Relaxed surfaces of NF3 (P-1)

Miller indices refer to the conventional cell with roughly a = 4.3 Å, b = 4.6 Å, c = 6.1 Å, alpha = 104.5°, beta = 95.4°, gamma = 116.4°. A slab's termination, or an adsorbate's site, needn't be the most stable one. Unless it was free, the lattice is the bulk crystal's, which may come from another functional.

A (001) slab (18 F and 6 N atoms), relaxed in r2SCAN+rVV10:
24
Lattice="4.3308 0 0 -2.0238 4.0834 0 0 0 28.3238" pbc="T T F"
F 2.033 1.993 6.438
F -0.079 3.951 6.644
N 1.721 1.02 7.362
F 0.334 1.079 7.372
F -1.224 3.075 9.377
N 1.722 3.157 9.421
F 3.558 0.241 10.125
F 1.418 2.204 10.37
F -0.547 4.056 12.198
F -0.664 1.935 12.437
N -0.856 3.101 13.143
F 2.09 3.183 13.178
F 2.55 1.073 15.146
N 1.165 1.155 15.181
F 0.973 2.321 15.887
F 0.856 0.199 16.126
F 3.221 2.052 17.954
F 1.082 4.014 18.199
N 2.918 1.099 18.903
F 1.533 1.18 18.947
N -1.412 3.236 20.962
F -0.025 3.176 20.952
F 0.388 0.304 21.68
F 2.607 2.262 21.886

A (001) slab (18 F and 6 N atoms), relaxed in r2SCAN+rVV10:
24
Lattice="4.3308 0 0 -2.0238 4.0834 0 0 0 28.1887" pbc="T T F"
F 1.328 1.028 6.343
N -0.053 1.067 6.447
F -0.249 2.287 7.06
F 4.051 0.192 7.488
F 2.015 1.926 9.182
F -0.106 3.901 9.52
N 1.753 1.012 10.181
F 0.37 1.093 10.276
F -1.19 3.072 12.244
N 1.756 3.145 12.231
F 3.554 0.207 12.962
F 1.419 2.162 13.137
F 1.484 0.009 15.051
F -0.651 1.964 15.227
F 2.069 3.182 15.945
N -0.876 3.109 15.957
F 2.533 1.077 17.913
N 1.15 1.158 18.008
F 0.985 2.354 18.669
F 0.888 0.244 19.007
F 3.183 1.979 20.7
F 1.128 3.967 21.129
N 2.956 1.104 21.741
F 1.575 1.143 21.846

A (011) slab (24 F and 8 N atoms), relaxed in r2SCAN+rVV10:
32
Lattice="4.3308 0 0 -1.4534 8.3671 0 0 0 24.1029" pbc="T T F"
F 0.453 5.542 6.396
N 0.29 5.883 7.719
F 0.593 7.228 7.703
F 3.682 3.003 7.787
F 3.239 5.911 7.833
F 1.992 1.691 7.893
N 2.297 3.035 7.866
F 2.103 3.393 9.182
F 4.241 0.099 9.269
N 4.043 0.462 10.581
F 0.025 1.805 10.552
F 1.666 5.973 10.633
F 2.658 0.501 10.657
F -0.032 4.668 10.724
N 0.28 6.011 10.707
F 0.081 6.363 12.022
F 2.222 3.079 12.081
F 1.099 0.574 13.446
N 2.023 3.432 13.396
F 2.335 4.774 13.379
N 4.044 0.613 13.522
F 0.637 3.47 13.47
F 2.278 7.637 13.551
F 3.847 0.977 14.833
F 0.2 6.05 14.921
N 0.007 6.407 16.237
F 0.311 7.752 16.21
F 3.395 3.531 16.27
F 2.952 6.439 16.316
F 1.71 2.215 16.4
N 2.013 3.559 16.384
F 1.85 3.901 17.707

A (1-11) slab (24 F and 8 N atoms), relaxed in r2SCAN+rVV10:
32
Lattice="4.69 0 0 0.5391 6.6182 0 0 0 24.9623" pbc="T T F"
F 1.076 4.172 6.386
F 2.717 2.867 6.823
F 4.004 0.237 7.302
N 1.723 3.582 7.458
N 3.618 5.877 7.59
F 0.837 2.586 7.804
F 2.629 6.603 8.221
F 4.217 5.232 8.663
F 3.264 2.377 9.726
F 0.162 1.002 10.154
F 1.961 4.995 10.585
N 3.87 1.73 10.793
N 1.041 4.018 10.887
F 2.945 0.755 11.089
F 4.748 4.743 11.526
F 1.653 3.377 11.955
F 0.697 0.505 13.007
F 2.83 5.757 13.437
F 4.094 3.127 13.873
N 1.847 6.482 14.076
N 3.169 2.152 14.169
F 0.927 5.504 14.378
F 2.188 2.879 14.809
F 3.776 1.504 15.236
F 3.362 5.267 16.299
F 4.949 3.897 16.741
F 1.512 1.295 17.158
N 3.961 4.622 17.372
N 0.626 0.299 17.504
F 3.035 3.644 17.66
F 4.322 1.014 18.139
F 1.813 6.327 18.576

A (1-10) slab (18 F and 6 N atoms), relaxed in r2SCAN+rVV10:
24
Lattice="4.69 0 0 -2.0207 5.7665 0 0 0 23.259" pbc="T T F"
F 1.786 1.665 6.411
N 0.9 0.997 7.227
F 1.102 4.725 7.237
F -0.12 1.918 7.348
F 2.744 3.895 8.336
F 1.52 1.104 8.463
N 1.727 4.819 8.469
F 0.842 4.149 9.283
F 3.969 1.944 10.216
N 3.059 1.286 11.012
F -1.428 5.039 11.002
F 2.059 2.227 11.134
F 0.181 4.176 12.125
N -0.819 5.117 12.247
F 3.668 1.364 12.257
F 2.961 4.459 13.043
F 1.398 2.254 13.976
N 0.513 1.584 14.79
F 0.72 5.299 14.796
F -0.504 2.507 14.923
F 2.359 4.485 15.911
F 1.138 1.678 16.022
N 1.34 5.405 16.032
F 0.454 4.738 16.848

A (010) slab (18 F and 6 N atoms), relaxed in r2SCAN+rVV10:
24
Lattice="4.3308 0 0 0.5703 6.0837 0 0 0 22.9912" pbc="T T F"
F 4.54 4.285 6.434
F 2.452 2.242 6.864
F 1.913 5.491 6.912
N 0.53 5.488 7.026
N 2.304 1.952 8.201
F 0.924 1.939 8.335
F 4.694 5.197 8.362
F 2.627 3.156 8.789
F 2.556 5.62 10.311
F 0.478 3.583 10.747
F 3.687 0.735 10.82
N 2.303 0.735 10.913
N 4.619 3.289 12.078
F 2.113 0.441 12.244
F 3.234 3.289 12.171
F 0.605 4.488 12.681
F 4.294 0.868 14.202
F 2.797 4.912 14.629
F 1.667 2.086 14.657
N 0.286 2.073 14.79
N 2.63 4.62 15.965
F 4.469 1.782 16.128
F 1.247 4.617 16.079
F 2.951 5.823 16.557

A (01-1) slab (18 F and 6 N atoms), relaxed in r2SCAN+rVV10:
24
Lattice="4.3308 0 0 -1.7367 6.1125 0 0 0 23.6243" pbc="T T F"
F 0.192 2.316 6.372
F 2.975 1.159 7.3
N 0.024 1.27 7.255
F 2.308 4.174 7.411
F 0.296 1.876 8.464
F -0.339 4.823 8.568
N 2.606 4.757 8.625
F 2.412 3.709 9.496
F 2.501 0.98 10.277
N 0.576 6.041 11.145
F -0.809 5.973 11.208
F 0.261 2.821 11.265
F 2.616 0.506 12.359
F 1.95 3.467 12.417
N 0.565 3.399 12.48
F 0.376 2.348 13.347
F -1.272 5.73 14.129
N 2.865 4.683 14.999
F 1.48 4.616 15.057
F 2.582 1.451 15.16
F -1.168 5.266 16.213
F -0.098 2.168 16.324
N 2.853 2.057 16.37
F 2.686 1.012 17.252

A (101) slab (24 F and 8 N atoms), relaxed in r2SCAN+rVV10:
32
Lattice="4.5574 0 0 0.3856 7.8028 0 0 0 22.4355" pbc="T T F"
F 3.567 1.898 6.537
F 0.844 2.999 6.464
N 3.948 5.642 6.506
F 3.25 6.827 6.616
F 0.836 0.971 7.154
N 0.132 2.15 7.294
F 0.517 5.912 7.251
F 3.236 4.819 7.365
F 3.466 0.346 9.319
N 2.056 2.986 9.393
F 2.028 7.029 9.436
F 1.338 4.158 9.499
F 3.183 3.278 10.126
F 3.868 6.139 10.063
N 3.152 7.312 10.177
F 1.362 2.155 10.262
F 1.928 5.502 12.173
N 0.138 0.345 12.258
F 4.665 4.379 12.31
F 3.98 1.518 12.372
F 1.952 3.499 12.936
F 1.262 0.628 12.999
N 1.235 4.671 13.043
F 4.382 7.31 13.117
F 4.611 2.838 15.07
N 3.158 5.507 15.142
F 2.773 1.744 15.184
F 2.454 6.686 15.282
F 4.598 0.83 15.82
N 3.899 2.015 15.93
F 4.28 5.759 15.898
F 2.446 4.657 15.972

A (10-1) slab (24 F and 8 N atoms), relaxed in r2SCAN+rVV10:
32
Lattice="4.5574 0 0 1.0967 6.259 0 0 0 25.903" pbc="T T F"
F 5.358 4.67 6.436
F 4.825 1.606 6.57
F 3.542 4.303 7.506
N 4.663 5.104 7.548
N 0.984 1.073 7.622
F 2.097 1.881 7.64
F 0.827 4.526 8.574
F 0.273 1.55 8.713
F 3.463 6.222 10.021
F 2.882 3.22 10.169
N 1.667 0.41 11.133
F 1.64 5.877 11.093
N 3.598 2.646 11.197
F 4.724 3.436 11.232
F 3.48 6.091 12.16
F 2.903 3.1 12.309
F 0.443 1.516 13.594
F 0.962 4.784 13.743
F 3.178 1.18 14.671
N 4.304 1.97 14.706
N 1.678 4.205 14.77
F 2.803 4.997 14.81
F 0.464 1.396 15.734
F 0.979 4.653 15.882
F 3.073 3.066 17.19
F 2.519 0.09 17.329
F 1.248 2.735 18.263
N 2.362 3.543 18.281
F 4.361 0.313 18.397
N 4.336 5.771 18.355
F 3.077 3.01 19.333
F 3.641 6.205 19.467

A (100) slab (18 F and 6 N atoms), relaxed in r2SCAN+rVV10:
24
Lattice="4.5574 0 0 -1.5375 5.9137 0 0 0 24.1829" pbc="T T F"
F 0.784 4.491 6.456
F 3.523 3.556 7.084
N 0.11 4.123 7.603
F 0.819 3.007 8.001
F 2.903 1.033 8.524
N 2.073 5.87 9.016
F 0.177 0.568 9.524
F 3.468 3.525 10.231
F 1.366 5.577 10.174
F 1.645 2.599 10.87
N 2.766 3.207 11.385
F 3.482 2.128 11.857
F 0.96 0.115 12.326
N 0.139 4.949 12.798
F 1.26 5.558 13.313
F 1.538 2.58 14.009
F -0.563 4.632 13.952
F -0.292 1.676 14.659
N 0.831 2.287 15.167
F 1.539 1.21 15.659
F 2.085 5.15 16.181
N 2.795 4.034 16.58
F -0.618 4.601 17.099
F 2.121 3.666 17.727

A (10-2) slab (30 F and 10 N atoms), relaxed in r2SCAN+rVV10:
40
Lattice="4.5574 0 0 -0.8264 8.5728 0 0 0 26.541" pbc="T T F"
F 0.272 1.102 6.431
F 2.12 1.752 7.285
N 0.98 1.055 7.613
F 3.417 6.7 7.649
F 0.297 1.982 8.385
N 2.729 7.555 8.487
F 1.596 6.82 8.768
F 2.845 4.002 9.074
F 3.443 7.431 9.663
F 0.147 4.651 9.907
N 3.586 3.919 10.234
F 2.344 1.005 10.261
N 1.653 1.859 11.109
F 2.905 4.799 11.063
F 0.521 1.125 11.38
F 0.949 6.913 11.661
F 2.366 1.722 12.281
F 2.797 7.529 12.543
N 1.671 6.791 12.829
F 0.442 3.87 12.867
N -0.249 4.728 13.712
F 0.98 7.649 13.674
F 3.183 3.99 13.998
F -0.117 1.225 14.26
F 0.473 4.606 14.88
F 1.728 1.822 15.161
N 0.596 1.088 15.432
F 3.075 6.72 15.478
F -0.095 1.941 16.28
N 2.394 7.6 16.307
F 1.275 6.868 16.635
F 2.537 4.088 16.878
F 3.134 7.516 17.467
F -0.174 4.699 17.773
N 3.251 3.964 18.054
F 1.952 0.964 18.156
N 1.268 1.892 18.928
F 2.563 4.819 18.892
F 0.129 1.194 19.256
F 1.976 1.844 20.11

A (01-2) slab (24 F and 8 N atoms), relaxed in r2SCAN+rVV10:
32
Lattice="4.3308 0 0 0.2871 8.4298 0 0 0 23.978" pbc="T T F"
F 4.384 6.997 6.388
F 0.191 2.799 7.467
F 2.99 1.329 7.75
N 0.339 6.907 7.733
F 1.726 6.937 7.723
N 4.368 1.464 7.77
F 4.423 5.576 7.985
F 0.299 1.451 9.124
F 2.285 3.987 9.238
F 2.792 8.241 10.286
N 2.593 3.948 10.581
F 3.978 4.041 10.552
F 1.221 6.817 10.603
N 2.606 6.914 10.598
F 2.409 2.616 10.874
F 2.89 6.898 11.946
F 0.274 0.998 12.032
F 0.755 5.28 13.104
N 0.559 0.982 13.38
F 1.943 1.079 13.375
N 0.571 3.948 13.397
F 3.517 3.855 13.426
F 0.66 8.085 13.692
F 0.879 3.909 14.74
F 2.865 6.446 14.854
F 3.072 2.32 15.993
N 2.825 0.989 16.245
N 3.127 6.433 16.208
F 4.505 6.568 16.228
F 1.438 0.959 16.255
F 2.973 5.097 16.511
F 3.111 0.899 17.59

A (-111) slab (24 F and 8 N atoms), relaxed in r2SCAN+rVV10:
32
Lattice="4.69 0 0 0.1096 7.1512 0 0 0 25.0179" pbc="T T F"
F 1.094 3.759 6.444
F 1.795 0.659 7.332
N 1.756 4.45 7.441
F 2.78 3.576 7.753
F 4.578 1.332 8.025
N 0.928 0.504 8.39
F 0.904 4.277 8.512
F 1.551 1.257 9.375
F 3.274 5.948 9.48
F 3.969 2.88 10.447
N 3.879 6.661 10.506
F 0.165 5.778 10.917
F 2.066 3.615 11.086
N 3.062 2.743 11.472
F 2.949 6.542 11.513
F 0.583 1.031 12.528
F 3.677 3.459 12.49
N 1.199 1.746 13.546
F 1.422 5.098 13.505
F 2.194 0.875 13.932
F 4.206 5.862 14.1
N 0.491 4.98 14.512
F 0.291 1.609 14.571
F 1.097 5.693 15.538
F 2.71 3.233 15.643
F 3.356 0.212 16.506
N 3.332 3.985 16.627
F 4.373 3.157 16.993
F 1.481 0.913 17.265
N 2.504 0.04 17.577
F 2.466 3.83 17.686
F 3.167 0.731 18.574

A (-121) slab (36 F and 12 N atoms), relaxed in r2SCAN+rVV10:
48
Lattice="7.1521 0 0 -2.3489 7.4308 0 0 0 25.8062" pbc="T T F"
F -1.536 6.535 6.445
N -1.76 7.028 7.711
F 1.453 0.672 7.752
F 3.63 4.571 7.787
F 3.533 2.504 8.336
F 0.612 3.509 8.33
N 4.375 3.594 8.424
F -1.089 6.102 8.494
N 0.455 3.89 9.644
F 5.899 1.401 9.695
F 4.231 3.953 9.747
F 1.305 4.972 9.728
F 2.881 0.335 10.285
F 1.183 2.913 10.308
F 3.45 6.774 10.282
N 6.638 0.435 10.363
N 2.728 0.728 11.594
F -1.311 5.671 11.622
F 6.478 0.818 11.674
F 3.574 1.815 11.663
F 5.713 3.623 12.241
F 2.795 4.589 12.198
N -0.584 4.703 12.301
F 1.113 7.192 12.267
F 0.949 2.506 13.54
N 2.646 4.994 13.505
F -0.734 5.108 13.608
F 3.5 6.075 13.565
F 0.836 0.452 14.143
F 5.085 1.448 14.132
N 1.682 1.538 14.212
F 3.373 4.027 14.184
N 4.925 1.832 15.444
F 1.529 1.932 15.521
F 5.764 2.923 15.524
F 0.879 6.784 15.498
F 5.663 0.865 16.111
F 0.757 4.725 16.079
F 4.982 5.744 16.059
N 1.606 5.808 16.162
F 3.15 3.596 17.312
N 4.838 6.103 17.382
F 1.45 6.188 17.476
F -1.472 7.193 17.47
F -1.568 5.126 18.02
F 2.958 1.595 18.055
N 3.821 2.669 18.095
F 3.597 3.162 19.361
